Relaxed point defects in K4SbBi3O12 (R-3)

Each is one defect in a periodic cell, named by the atoms that it adds and removes. Nearby atoms may have rearranged, and its site needn't be the most stable one. Unless it was free, the lattice is the bulk crystal's, which may come from another functional.

One interstitial O atom (Bi12K16O49Sb4, charge -2), loosely relaxed in r2SCAN:
81
Lattice="-5.621 -9.7359 0 -11.2421 0 0 0 -6.4906 -12.1842" pbc="T T T"
O -7.379 -11.357 -11.902
K -5.45 -9.714 -11.773
K -14.15 -14.603 -11.725
K -8.317 -14.443 -11.682
K -11.355 -9.738 -11.732
O -7.151 -11.859 -10.581
O -15.182 -12.483 -10.485
O -6.068 -14.703 -10.407
O -3.224 -9.598 -10.419
O -3.897 -6.76 -10.381
O -11.989 -14.565 -10.269
O -12.225 -11.746 -10.298
O -6.788 -7.944 -10.278
O -12.253 -7.731 -10.322
O -9.523 -6.757 -10.262
O -9.785 -12.884 -10.217
O -9.234 -9.653 -10.243
Bi -13.996 -11.304 -9.235
Bi -5.648 -6.519 -9.211
Sb -11.203 -6.445 -9.221
Bi -5.581 -12.989 -9.052
Bi -8.699 -11.386 -9.115
Bi -2.724 -8.029 -9.077
Sb -11.363 -13.076 -9.049
Bi -8.515 -8.114 -8.978
O -12.991 -12.763 -7.995
O -1.6 -6.587 -8.028
O -10.587 -5.004 -7.975
O -7.417 -12.566 -7.914
O -10.367 -11.8 -7.871
O -4.348 -11.571 -7.892
O -13.359 -9.704 -7.934
O -4.479 -7.759 -7.909
O -10.321 -7.727 -7.949
O -5.136 -4.879 -7.939
O -8.1 -9.763 -7.754
O -7.275 -6.842 -7.837
K -5.688 -9.738 -6.59
K -2.887 -4.834 -6.598
K -11.148 -9.734 -6.526
K -8.423 -4.864 -6.531
K -13.946 -11.355 -5.683
K -11.264 -6.474 -5.659
K -8.443 -11.425 -5.604
K -5.608 -6.468 -5.647
O -11.723 -11.415 -4.271
O -9.527 -9.448 -4.29
O -12.288 -8.515 -4.271
O -3.332 -6.506 -4.315
O -8.959 -6.418 -4.294
O -12.422 -4.52 -4.307
O -6.676 -4.528 -4.268
O -3.973 -3.593 -4.281
O -9.508 -3.547 -4.295
O -6.239 -11.216 -4.215
O -15.227 -9.571 -4.227
O -6.538 -8.458 -4.235
Bi -8.348 -8.115 -3.155
Sb -5.595 -3.262 -3.178
Bi -14.037 -8.189 -3.136
Bi -11.242 -3.199 -3.136
Bi -11.177 -9.808 -2.954
Sb -5.584 -9.741 -3.008
Bi -2.839 -4.884 -2.993
Bi -8.376 -4.816 -2.968
O -4.66 -4.575 -1.957
O -7.206 -3.337 -2.006
O -7.194 -9.426 -1.893
O -4.508 -8.482 -1.903
O -7.811 -6.526 -1.852
O -4.902 -1.815 -1.94
O -10.649 -1.561 -1.887
O -12.939 -9.483 -1.807
O -10.006 -8.484 -1.798
O -13.489 -6.562 -1.83
O -10.14 -4.488 -1.822
O -1.693 -3.524 -1.836
K -5.532 -6.568 -0.496
K -2.743 -1.479 -0.457
K -11.202 -6.528 -0.434
K -8.46 -1.773 -0.357

One interstitial O atom (Bi12K16O49Sb4, charge -1, atomic moments summing to 0.8 μB), loosely relaxed in r2SCAN:
81
Lattice="-5.621 -9.7359 0 -11.2421 0 0 0 -6.4906 -12.1842" pbc="T T T"
O -7.326 -11.394 -11.859
K -5.451 -9.688 -11.782
K -14.141 -14.611 -11.726
K -8.323 -14.434 -11.685
K -11.357 -9.731 -11.733
O -15.213 -12.499 -10.472
O -7.141 -11.92 -10.547
O -6.078 -14.675 -10.379
O -3.224 -9.598 -10.421
O -3.897 -6.753 -10.384
O -11.985 -14.555 -10.271
O -12.24 -11.741 -10.297
O -9.221 -9.661 -10.251
O -6.794 -7.924 -10.29
O -12.257 -7.718 -10.318
O -9.536 -6.756 -10.261
O -9.788 -12.863 -10.219
Bi -14.007 -11.297 -9.237
Bi -5.649 -6.51 -9.214
Sb -11.204 -6.444 -9.208
Bi -5.577 -12.994 -9.056
Bi -8.691 -11.385 -9.12
Bi -2.73 -8.02 -9.079
Sb -11.368 -13.068 -9.048
Bi -8.509 -8.113 -8.987
O -13.001 -12.743 -7.994
O -1.595 -6.594 -8.017
O -10.586 -4.983 -7.973
O -7.386 -12.595 -7.937
O -10.35 -11.802 -7.868
O -4.392 -11.573 -7.912
O -13.387 -9.705 -7.93
O -10.303 -7.713 -7.938
O -4.477 -7.744 -7.912
O -5.148 -4.871 -7.937
O -8.085 -9.776 -7.771
O -7.271 -6.851 -7.841
K -5.685 -9.714 -6.589
K -2.892 -4.837 -6.599
K -11.161 -9.731 -6.531
K -8.41 -4.877 -6.535
K -13.963 -11.362 -5.679
K -8.437 -11.428 -5.601
K -11.261 -6.47 -5.649
K -5.601 -6.468 -5.645
O -11.729 -11.412 -4.266
O -9.524 -9.449 -4.29
O -12.288 -8.511 -4.27
O -3.332 -6.503 -4.308
O -8.962 -6.431 -4.291
O -12.424 -4.523 -4.302
O -6.678 -4.535 -4.259
O -9.513 -3.566 -4.301
O -3.974 -3.597 -4.275
O -6.224 -11.227 -4.225
O -15.224 -9.558 -4.234
O -6.548 -8.462 -4.237
Bi -8.348 -8.118 -3.152
Sb -5.598 -3.26 -3.171
Bi -14.035 -8.185 -3.135
Bi -11.241 -3.208 -3.136
Bi -11.175 -9.802 -2.96
Sb -5.582 -9.747 -3.016
Bi -2.84 -4.882 -2.989
Bi -8.378 -4.825 -2.974
O -7.216 -3.351 -2.002
O -7.194 -9.423 -1.898
O -4.497 -8.501 -1.903
O -7.796 -6.526 -1.861
O -4.651 -4.559 -1.946
O -4.912 -1.803 -1.94
O -10.654 -1.573 -1.893
O -12.929 -9.473 -1.809
O -10.002 -8.48 -1.802
O -13.506 -6.559 -1.822
O -10.134 -4.494 -1.824
O -1.688 -3.529 -1.834
K -5.514 -6.581 -0.52
K -2.745 -1.48 -0.464
K -11.212 -6.528 -0.434
K -8.465 -1.758 -0.37

One interstitial Bi atom (Bi13K16O48Sb4, charge +5), loosely relaxed in r2SCAN:
81
Lattice="-5.621 -9.7359 0 -11.2421 0 0 0 -6.4906 -12.1842" pbc="T T T"
K -13.838 -14.49 -11.69
K -8.678 -14.484 -11.694
K -11.229 -9.942 -11.679
K -5.638 -9.692 -11.688
O -6.166 -14.755 -10.65
O -12.255 -7.643 -10.662
O -9.756 -6.744 -10.665
O -15.214 -12.678 -10.382
O -6.768 -11.725 -10.407
O -8.973 -9.669 -10.386
O -3.305 -9.726 -10.41
O -6.813 -7.678 -10.425
O -3.917 -6.846 -10.393
O -11.733 -14.43 -10.316
O -9.699 -12.652 -10.306
O -12.265 -11.776 -10.303
Sb -11.263 -6.48 -9.269
Bi -13.98 -11.38 -9.198
Bi -8.485 -11.386 -9.195
Bi -5.642 -6.385 -9.204
Bi -5.601 -12.871 -9.084
Bi -8.357 -8.157 -9.082
Bi -2.919 -8.137 -9.087
Sb -11.233 -12.956 -9.027
O -10.226 -7.74 -8.2
O -1.619 -6.744 -8.186
O -10.682 -4.967 -8.186
O -7.371 -6.715 -7.951
O -7.336 -12.718 -7.944
O -12.862 -12.648 -7.922
O -10.148 -11.704 -7.922
O -4.423 -11.629 -7.898
O -7.859 -9.796 -7.899
O -13.419 -9.709 -7.944
O -4.594 -7.74 -7.913
O -5.071 -4.795 -7.929
K -11.15 -9.732 -6.57
K -2.868 -4.935 -6.562
K -8.486 -4.743 -6.57
K -5.617 -9.73 -6.48
K -11.233 -6.495 -5.713
K -8.399 -11.422 -5.626
K -13.987 -11.254 -5.621
K -5.741 -6.469 -5.631
O -11.774 -11.392 -4.27
O -12.313 -8.463 -4.294
O -8.989 -6.378 -4.295
O -12.428 -4.609 -4.285
O -6.691 -4.48 -4.265
O -9.52 -3.475 -4.251
O -3.975 -3.54 -4.263
O -9.515 -9.447 -4.245
O -3.48 -6.493 -4.241
O -6.209 -11.255 -3.996
O -15.278 -9.473 -3.997
O -6.667 -8.474 -4.007
Sb -5.608 -3.219 -3.164
Bi -13.978 -8.073 -3.107
Bi -8.52 -8.02 -3.104
Bi -11.259 -3.349 -3.114
Bi -11.242 -9.786 -2.992
Bi -8.355 -4.796 -2.996
Bi -2.881 -4.833 -2.991
Sb -5.643 -9.728 -2.923
O -4.577 -4.384 -1.874
O -7.146 -3.517 -1.89
O -5.111 -1.733 -1.885
O -12.986 -9.38 -1.812
O -10.104 -8.451 -1.789
O -13.59 -6.495 -1.775
O -7.874 -6.515 -1.804
O -10.058 -4.433 -1.77
O -1.623 -3.571 -1.797
O -7.162 -9.442 -1.536
O -4.654 -8.541 -1.536
O -10.751 -1.422 -1.523
K -11.26 -6.437 -0.503
K -5.62 -6.214 -0.5
K -3.005 -1.77 -0.506
K -8.254 -1.734 -0.508
Bi -5.649 -9.703 -0.004

One interstitial Bi atom (Bi13K16O48Sb4, charge +3), loosely relaxed in r2SCAN:
81
Lattice="-5.621 -9.7359 0 -11.2421 0 0 0 -6.4906 -12.1842" pbc="T T T"
K -5.485 -6.545 -12.173
K -14.124 -14.554 -11.7
K -11.157 -9.688 -11.687
K -5.706 -9.999 -11.618
Bi -8.092 -14.081 -11.489
O -7.024 -12.235 -10.678
O -4.055 -12.493 -10.509
O -8.793 -9.712 -10.468
O -6.193 -14.719 -10.39
O -9.645 -12.876 -10.377
O -12.278 -11.71 -10.395
O -3.385 -9.516 -10.375
O -11.891 -14.519 -10.257
O -12.235 -7.776 -10.312
O -9.497 -6.828 -10.339
O -6.592 -7.808 -10.224
O -3.72 -6.438 -10.208
Bi -8.49 -11.384 -9.263
Bi -14.049 -11.245 -9.279
Sb -11.124 -6.551 -9.228
Sb -11.359 -12.958 -9.128
Bi -5.559 -13.037 -9.126
Bi -8.353 -8.112 -9.047
Bi -2.691 -7.976 -9.046
Bi -5.564 -6.376 -9.005
O -10.247 -11.625 -8.167
O -10.452 -4.99 -8.15
O -7.335 -12.687 -8.043
O -12.982 -12.627 -8.047
O -4.524 -11.584 -8.018
O -10.154 -7.8 -8
O -1.438 -6.652 -7.977
O -7.837 -9.848 -7.945
O -13.45 -9.709 -7.941
O -5.12 -4.649 -7.882
O -4.37 -7.615 -7.802
O -7.253 -6.805 -7.793
K -11.189 -9.754 -6.611
K -5.588 -9.651 -6.478
K -2.814 -4.913 -6.531
K -8.347 -4.758 -6.457
K -8.411 -11.357 -5.618
K -13.974 -11.285 -5.638
K -11.053 -6.501 -5.59
K -5.659 -6.429 -5.512
O -12.382 -8.484 -4.405
O -11.686 -11.422 -4.313
O -9.474 -9.262 -4.343
O -3.373 -6.465 -4.288
O -12.319 -4.547 -4.292
O -15.285 -9.562 -4.169
O -9.398 -3.503 -4.188
O -3.894 -3.544 -4.25
O -6.265 -11.202 -4.13
O -6.546 -8.394 -4.051
O -8.806 -6.331 -4.061
O -6.573 -4.519 -4.056
Bi -11.174 -9.704 -3.171
Bi -14.082 -8.169 -3.151
Bi -11.181 -3.196 -3.111
Sb -5.476 -3.162 -3.096
Bi -8.335 -8.06 -2.989
Bi -2.768 -4.863 -3
Sb -5.613 -9.746 -2.895
Bi -8.273 -4.713 -2.798
O -4.842 -1.6 -1.994
O -12.862 -9.416 -1.898
O -10.094 -8.343 -1.854
O -4.453 -8.577 -1.796
O -13.622 -6.574 -1.802
O -4.456 -4.323 -1.827
O -12.75 -3.713 -1.763
O -7.048 -3.307 -1.803
O -10.77 -1.576 -1.782
O -7.228 -9.349 -1.714
O -9.987 -4.343 -1.689
O -7.876 -6.501 -1.46
K -5.283 -6.435 -0.749
K -11.339 -6.283 -0.613
K -2.601 -1.725 -0.526
K -8.547 -1.567 -0.531

One interstitial Bi atom (Bi13K16O48Sb4, charge +4, atomic moments summing to 0.9 μB), relaxed in r2SCAN:
81
Lattice="-5.621 -9.7359 0 -11.2421 0 0 0 -6.4906 -12.1842" pbc="T T T"
K -13.843 -14.511 -11.681
K -8.643 -14.466 -11.688
K -11.253 -9.935 -11.675
K -5.635 -9.7 -11.679
O -6.173 -14.733 -10.512
O -12.268 -7.671 -10.524
O -9.721 -6.749 -10.524
O -15.222 -12.693 -10.392
O -6.772 -11.73 -10.41
O -8.992 -9.656 -10.398
O -3.301 -9.723 -10.418
O -6.811 -7.684 -10.43
O -3.895 -6.836 -10.407
O -11.726 -14.441 -10.328
O -9.7 -12.646 -10.316
O -12.277 -11.787 -10.317
Bi -13.998 -11.391 -9.212
Bi -8.49 -11.364 -9.207
Sb -11.259 -6.477 -9.18
Bi -5.622 -6.4 -9.217
Bi -5.621 -12.921 -9.098
Bi -8.397 -8.114 -9.103
Bi -2.866 -8.125 -9.106
Sb -11.236 -12.961 -9.043
O -10.222 -7.739 -8.102
O -1.623 -6.743 -8.096
O -10.681 -4.959 -8.091
O -13.425 -9.729 -7.955
O -7.349 -6.714 -7.961
O -12.871 -12.668 -7.942
O -7.353 -12.697 -7.949
O -10.166 -11.69 -7.941
O -4.439 -11.653 -7.92
O -7.881 -9.768 -7.92
O -4.56 -7.738 -7.932
O -5.054 -4.794 -7.948
K -11.174 -9.736 -6.552
K -8.467 -4.764 -6.55
K -5.622 -9.727 -6.546
K -2.862 -4.909 -6.545
K -8.419 -11.404 -5.642
K -13.996 -11.278 -5.638
K -11.239 -6.49 -5.646
K -5.712 -6.462 -5.646
O -11.796 -11.395 -4.252
O -12.34 -8.464 -4.271
O -8.977 -6.404 -4.273
O -12.414 -4.571 -4.259
O -9.538 -9.451 -4.24
O -3.464 -6.469 -4.235
O -6.683 -4.495 -4.249
O -9.507 -3.485 -4.236
O -3.974 -3.522 -4.246
O -6.21 -11.254 -4.091
O -15.271 -9.468 -4.092
O -6.668 -8.469 -4.103
Sb -5.613 -3.221 -3.151
Bi -14.029 -8.081 -3.09
Bi -8.483 -8.064 -3.091
Bi -11.242 -3.286 -3.089
Bi -11.256 -9.78 -2.98
Sb -5.64 -9.724 -3.012
Bi -8.358 -4.815 -2.982
Bi -2.866 -4.818 -2.978
O -4.573 -4.383 -1.866
O -7.149 -3.529 -1.877
O -5.121 -1.731 -1.875
O -12.999 -9.381 -1.799
O -10.094 -8.46 -1.782
O -13.591 -6.493 -1.769
O -7.859 -6.53 -1.796
O -10.064 -4.438 -1.765
O -1.625 -3.546 -1.783
O -7.186 -9.445 -1.678
O -4.632 -8.521 -1.675
O -10.734 -1.453 -1.664
K -11.257 -6.447 -0.513
K -5.595 -6.235 -0.505
K -8.271 -1.743 -0.514
K -3.008 -1.734 -0.512
Bi -5.642 -9.709 -0.004

One interstitial Bi atom (Bi13K16O48Sb4, charge +2, atomic moments summing to 0.8 μB), loosely relaxed in r2SCAN:
81
Lattice="-5.621 -9.7359 0 -11.2421 0 0 0 -6.4906 -12.1842" pbc="T T T"
K -5.469 -6.538 -12.167
K -14.143 -14.524 -11.668
K -11.131 -9.699 -11.672
K -5.732 -10.03 -11.578
Bi -8.107 -14.121 -11.404
O -7.057 -12.277 -10.682
O -4.069 -12.45 -10.512
O -8.762 -9.694 -10.474
O -6.201 -14.759 -10.386
O -9.682 -12.914 -10.366
O -12.277 -11.718 -10.408
O -3.395 -9.478 -10.376
O -11.918 -14.525 -10.251
O -12.217 -7.796 -10.309
O -9.49 -6.827 -10.347
O -6.564 -7.807 -10.222
O -3.694 -6.399 -10.199
Bi -14.052 -11.23 -9.283
Bi -8.504 -11.386 -9.247
Sb -11.113 -6.558 -9.231
Sb -11.373 -12.96 -9.127
Bi -5.553 -13.037 -9.082
Bi -8.343 -8.109 -9.043
Bi -2.677 -7.969 -9.042
Bi -5.562 -6.369 -9.001
O -10.289 -11.622 -8.164
O -10.422 -5.03 -8.143
O -7.358 -12.685 -8.013
O -12.986 -12.63 -8.048
O -4.479 -11.566 -7.984
O -10.161 -7.813 -8.007
O -1.429 -6.645 -7.976
O -7.856 -9.826 -7.921
O -13.428 -9.694 -7.941
O -5.126 -4.646 -7.874
O -4.352 -7.592 -7.794
O -7.241 -6.804 -7.782
K -11.179 -9.75 -6.617
K -5.587 -9.638 -6.51
K -2.822 -4.921 -6.545
K -8.344 -4.757 -6.48
K -13.967 -11.283 -5.667
K -8.412 -11.367 -5.642
K -11.058 -6.497 -5.624
K -5.654 -6.417 -5.527
O -12.377 -8.481 -4.403
O -11.688 -11.424 -4.307
O -9.466 -9.275 -4.349
O -3.374 -6.466 -4.282
O -12.321 -4.554 -4.287
O -15.278 -9.563 -4.176
O -9.399 -3.495 -4.195
O -3.891 -3.539 -4.237
O -6.266 -11.201 -4.143
O -6.538 -8.382 -4.068
O -8.818 -6.332 -4.1
O -6.573 -4.512 -4.067
Bi -11.167 -9.707 -3.174
Bi -14.077 -8.171 -3.149
Bi -11.183 -3.193 -3.116
Sb -5.481 -3.167 -3.088
Bi -8.333 -8.05 -3.006
Bi -2.77 -4.865 -2.993
Sb -5.615 -9.741 -2.914
Bi -8.278 -4.725 -2.815
O -4.837 -1.606 -1.992
O -12.86 -9.424 -1.9
O -10.1 -8.34 -1.874
O -4.458 -8.569 -1.807
O -13.602 -6.578 -1.804
O -4.474 -4.352 -1.829
O -12.761 -3.695 -1.766
O -7.056 -3.31 -1.81
O -10.76 -1.569 -1.797
O -7.232 -9.363 -1.748
O -9.999 -4.348 -1.706
O -7.877 -6.49 -1.516
K -5.32 -6.453 -0.713
K -11.322 -6.291 -0.595
K -2.586 -1.708 -0.5
K -8.544 -1.561 -0.519

One interstitial Sb atom (Bi12K16O48Sb5, charge +5), loosely relaxed in r2SCAN:
81
Lattice="-5.621 -9.7359 0 -11.2421 0 0 0 -6.4906 -12.1842" pbc="T T T"
K -13.871 -14.532 -11.691
K -8.659 -14.489 -11.702
K -11.187 -9.923 -11.67
K -5.67 -9.688 -11.711
O -6.121 -14.802 -10.798
O -12.279 -7.601 -10.808
O -9.823 -6.803 -10.819
O -15.179 -12.667 -10.374
O -6.752 -11.755 -10.41
O -8.919 -9.709 -10.398
O -3.34 -9.722 -10.397
O -6.836 -7.654 -10.432
O -3.962 -6.832 -10.397
O -11.786 -14.404 -10.277
O -9.691 -12.685 -10.279
O -12.236 -11.728 -10.263
Sb -11.268 -6.496 -9.38
Bi -13.969 -11.36 -9.181
Bi -8.463 -11.415 -9.186
Bi -5.674 -6.371 -9.191
Bi -5.571 -12.876 -9.089
Bi -8.353 -8.188 -9.086
Bi -2.967 -8.123 -9.092
Sb -11.231 -12.943 -9.001
O -10.257 -7.772 -8.298
O -1.619 -6.727 -8.279
O -10.658 -5.004 -8.278
O -7.303 -12.737 -7.936
O -12.85 -12.609 -7.888
O -10.117 -11.714 -7.898
O -4.413 -11.641 -7.881
O -7.842 -9.812 -7.892
O -13.444 -9.676 -7.933
O -4.621 -7.728 -7.898
O -7.399 -6.735 -7.939
O -5.098 -4.793 -7.904
K -11.147 -9.73 -6.593
K -2.868 -4.952 -6.582
K -8.496 -4.726 -6.588
K -5.608 -9.735 -6.437
K -11.224 -6.483 -5.758
K -8.381 -11.427 -5.609
K -13.984 -11.235 -5.596
K -5.756 -6.474 -5.61
O -11.741 -11.377 -4.3
O -9.483 -9.421 -4.256
O -12.292 -8.465 -4.32
O -3.455 -6.51 -4.268
O -8.982 -6.356 -4.306
O -12.43 -4.608 -4.288
O -6.702 -4.456 -4.288
O -3.975 -3.557 -4.286
O -9.54 -3.455 -4.248
O -6.228 -11.236 -3.91
O -15.284 -9.494 -3.902
O -6.633 -8.46 -3.913
Sb -5.603 -3.21 -3.187
Bi -13.945 -8.08 -3.122
Bi -8.513 -7.984 -3.101
Bi -11.274 -3.353 -3.096
Bi -11.205 -9.783 -3.01
Bi -8.354 -4.766 -3.003
Bi -2.894 -4.847 -3.003
Sb -5.646 -9.731 -2.811
O -4.601 -4.401 -1.903
O -7.152 -3.465 -1.92
O -5.066 -1.732 -1.918
O -12.94 -9.37 -1.824
O -10.098 -8.423 -1.802
O -13.624 -6.511 -1.773
O -7.865 -6.478 -1.808
O -10.058 -4.433 -1.77
O -1.633 -3.62 -1.782
O -7.127 -9.43 -1.392
O -4.666 -8.625 -1.37
O -10.817 -1.415 -1.382
K -11.287 -6.431 -0.476
K -5.588 -6.251 -0.498
K -2.987 -1.793 -0.5
K -8.278 -1.694 -0.525
Sb -5.668 -9.726 -0.003

One interstitial Sb atom (Bi12K16O48Sb5, charge +3), loosely relaxed in r2SCAN:
81
Lattice="-5.621 -9.7359 0 -11.2421 0 0 0 -6.4906 -12.1842" pbc="T T T"
K -5.423 -6.5 -12.178
K -14.093 -14.568 -11.71
K -11.186 -9.676 -11.694
K -5.692 -9.973 -11.621
Sb -8.061 -13.866 -11.506
O -7.051 -12.227 -10.746
O -4.052 -12.524 -10.51
O -8.829 -9.692 -10.478
O -6.289 -14.678 -10.364
O -9.585 -12.877 -10.414
O -12.255 -11.739 -10.393
O -3.376 -9.562 -10.362
O -11.87 -14.542 -10.257
O -12.268 -7.794 -10.286
O -9.554 -6.795 -10.346
O -6.646 -7.791 -10.249
O -3.779 -6.561 -10.169
Bi -14.035 -11.276 -9.279
Bi -8.503 -11.348 -9.268
Sb -11.18 -6.545 -9.224
Sb -11.353 -12.999 -9.128
Bi -5.553 -13.047 -9.125
Bi -8.392 -8.074 -9.061
Bi -2.719 -8.016 -9.004
Bi -5.571 -6.42 -8.992
O -10.248 -11.658 -8.182
O -12.98 -12.67 -8.054
O -7.333 -12.645 -8.077
O -10.488 -5.002 -8.135
O -4.514 -11.605 -8.018
O -7.876 -9.815 -7.952
O -10.186 -7.791 -8.006
O -1.47 -6.672 -7.952
O -13.442 -9.751 -7.924
O -5.101 -4.679 -7.887
O -4.404 -7.666 -7.755
O -7.278 -6.797 -7.793
K -11.172 -9.768 -6.623
K -5.618 -9.683 -6.482
K -2.794 -4.889 -6.536
K -8.362 -4.768 -6.439
K -8.41 -11.36 -5.617
K -13.969 -11.287 -5.634
K -11.037 -6.517 -5.574
K -5.641 -6.415 -5.515
O -9.458 -9.262 -4.362
O -12.386 -8.501 -4.433
O -11.673 -11.431 -4.321
O -3.356 -6.454 -4.288
O -12.302 -4.553 -4.285
O -6.238 -11.209 -4.164
O -15.276 -9.547 -4.197
O -9.38 -3.51 -4.171
O -3.885 -3.548 -4.249
O -6.537 -8.372 -4.06
O -8.787 -6.33 -4.001
O -6.561 -4.529 -4.021
Bi -11.166 -9.702 -3.194
Bi -14.071 -8.165 -3.164
Bi -11.173 -3.192 -3.113
Sb -5.46 -3.156 -3.088
Bi -8.329 -8.084 -2.978
Bi -2.756 -4.855 -2.995
Sb -5.598 -9.747 -2.93
Bi -8.263 -4.696 -2.762
O -4.824 -1.586 -2.004
O -12.848 -9.409 -1.912
O -10.122 -8.312 -1.907
O -7.218 -9.396 -1.766
O -4.44 -8.585 -1.814
O -13.612 -6.57 -1.804
O -4.444 -4.315 -1.819
O -12.755 -3.679 -1.766
O -7.034 -3.279 -1.791
O -10.746 -1.569 -1.807
O -9.988 -4.334 -1.67
O -7.895 -6.497 -1.341
K -5.241 -6.444 -0.76
K -11.323 -6.292 -0.615
K -2.596 -1.678 -0.477
K -8.543 -1.537 -0.528

One interstitial Sb atom (Bi12K16O48Sb5, charge +4, atomic moments summing to 0.8 μB), loosely relaxed in r2SCAN:
81
Lattice="-5.621 -9.7359 0 -11.2421 0 0 0 -6.4906 -12.1842" pbc="T T T"
K -13.874 -14.53 -11.687
K -8.642 -14.482 -11.698
K -11.206 -9.918 -11.673
K -5.661 -9.693 -11.712
O -6.102 -14.791 -10.781
O -12.283 -7.591 -10.79
O -9.814 -6.81 -10.799
O -15.176 -12.653 -10.391
O -6.76 -11.753 -10.419
O -8.93 -9.718 -10.412
O -3.327 -9.72 -10.41
O -6.829 -7.66 -10.438
O -3.967 -6.825 -10.412
O -11.793 -14.403 -10.276
O -9.691 -12.694 -10.275
O -12.232 -11.726 -10.26
Sb -11.263 -6.491 -9.359
Bi -13.977 -11.357 -9.188
Bi -8.466 -11.408 -9.192
Bi -5.667 -6.376 -9.199
Bi -5.575 -12.887 -9.101
Bi -8.369 -8.178 -9.1
Bi -2.942 -8.112 -9.106
Sb -11.234 -12.945 -9.002
O -10.274 -7.781 -8.28
O -1.616 -6.698 -8.262
O -10.634 -5.007 -8.263
O -7.313 -12.722 -7.937
O -12.858 -12.62 -7.897
O -10.129 -11.705 -7.905
O -4.421 -11.644 -7.891
O -7.852 -9.803 -7.9
O -13.452 -9.688 -7.931
O -4.602 -7.724 -7.908
O -7.382 -6.737 -7.942
O -5.089 -4.791 -7.909
K -11.16 -9.731 -6.585
K -2.865 -4.941 -6.576
K -8.485 -4.741 -6.582
K -5.609 -9.73 -6.462
K -11.23 -6.486 -5.733
K -8.392 -11.418 -5.616
K -13.992 -11.253 -5.602
K -5.739 -6.472 -5.616
O -11.754 -11.38 -4.293
O -9.499 -9.422 -4.255
O -12.306 -8.467 -4.304
O -3.449 -6.502 -4.261
O -8.979 -6.371 -4.298
O -12.429 -4.601 -4.281
O -6.699 -4.467 -4.283
O -9.538 -3.474 -4.25
O -3.974 -3.549 -4.279
O -6.251 -11.228 -3.926
O -15.28 -9.523 -3.92
O -6.614 -8.447 -3.93
Sb -5.607 -3.213 -3.187
Bi -13.963 -8.092 -3.099
Bi -8.498 -7.998 -3.087
Bi -11.278 -3.339 -3.086
Bi -11.212 -9.78 -3.002
Bi -8.361 -4.775 -2.999
Bi -2.89 -4.848 -2.996
Sb -5.643 -9.733 -2.834
O -4.614 -4.412 -1.908
O -7.158 -3.459 -1.926
O -5.06 -1.739 -1.921
O -12.928 -9.377 -1.798
O -10.093 -8.437 -1.788
O -13.622 -6.505 -1.761
O -7.865 -6.47 -1.795
O -10.06 -4.437 -1.763
O -1.648 -3.618 -1.77
O -7.121 -9.412 -1.413
O -4.645 -8.626 -1.397
O -10.821 -1.421 -1.402
K -11.283 -6.437 -0.477
K -5.586 -6.259 -0.499
K -2.985 -1.768 -0.503
K -8.282 -1.703 -0.52
Sb -5.659 -9.723 -0.006

One interstitial Sb atom (Bi12K16O48Sb5, charge +2, atomic moments summing to 0.8 μB), loosely relaxed in r2SCAN:
81
Lattice="-5.621 -9.7359 0 -11.2421 0 0 0 -6.4906 -12.1842" pbc="T T T"
K -5.424 -6.503 -12.167
K -14.104 -14.528 -11.69
K -11.174 -9.687 -11.686
K -5.716 -10.013 -11.586
Sb -8.066 -13.927 -11.401
O -7.089 -12.266 -10.762
O -4.062 -12.475 -10.512
O -8.813 -9.66 -10.48
O -9.614 -12.953 -10.373
O -12.251 -11.762 -10.412
O -3.382 -9.539 -10.361
O -9.553 -6.778 -10.354
O -6.326 -14.71 -10.345
O -12.259 -7.801 -10.292
O -11.897 -14.562 -10.249
O -6.622 -7.802 -10.238
O -3.761 -6.535 -10.164
Bi -14.02 -11.267 -9.279
Bi -8.52 -11.338 -9.243
Sb -11.181 -6.544 -9.23
Sb -11.356 -13.016 -9.129
Bi -5.54 -13.028 -9.075
Bi -8.396 -8.063 -9.056
Bi -2.71 -8.015 -9.007
Bi -5.568 -6.423 -8.989
O -10.299 -11.658 -8.177
O -12.975 -12.684 -8.059
O -10.464 -5.031 -8.136
O -7.339 -12.624 -8.034
O -4.438 -11.59 -7.967
O -10.205 -7.792 -8.015
O -1.476 -6.66 -7.957
O -7.922 -9.771 -7.909
O -13.389 -9.735 -7.936
O -5.097 -4.69 -7.879
O -4.394 -7.667 -7.754
O -7.273 -6.784 -7.787
K -11.141 -9.761 -6.618
K -5.627 -9.684 -6.509
K -2.801 -4.884 -6.544
K -8.366 -4.761 -6.457
K -13.961 -11.282 -5.66
K -8.402 -11.363 -5.624
K -11.054 -6.504 -5.61
K -5.637 -6.413 -5.528
O -9.452 -9.277 -4.357
O -12.371 -8.491 -4.423
O -11.68 -11.43 -4.31
O -3.352 -6.447 -4.285
O -12.306 -4.548 -4.282
O -6.226 -11.205 -4.179
O -15.264 -9.539 -4.206
O -9.381 -3.503 -4.182
O -3.885 -3.535 -4.237
O -6.531 -8.367 -4.079
O -8.809 -6.336 -4.062
O -6.564 -4.521 -4.047
Bi -11.157 -9.707 -3.186
Bi -14.061 -8.161 -3.164
Bi -11.169 -3.185 -3.117
Sb -5.472 -3.166 -3.082
Bi -8.323 -8.065 -2.992
Bi -2.759 -4.847 -2.988
Sb -5.595 -9.738 -2.947
Bi -8.268 -4.723 -2.788
O -4.835 -1.601 -1.992
O -12.847 -9.412 -1.911
O -10.112 -8.328 -1.907
O -7.218 -9.409 -1.799
O -4.442 -8.567 -1.829
O -13.581 -6.566 -1.811
O -4.463 -4.346 -1.823
O -12.767 -3.647 -1.776
O -7.046 -3.301 -1.798
O -10.726 -1.558 -1.823
O -9.999 -4.34 -1.693
O -7.885 -6.488 -1.45
K -5.288 -6.459 -0.731
K -11.288 -6.31 -0.602
K -2.597 -1.656 -0.459
K -8.532 -1.54 -0.517
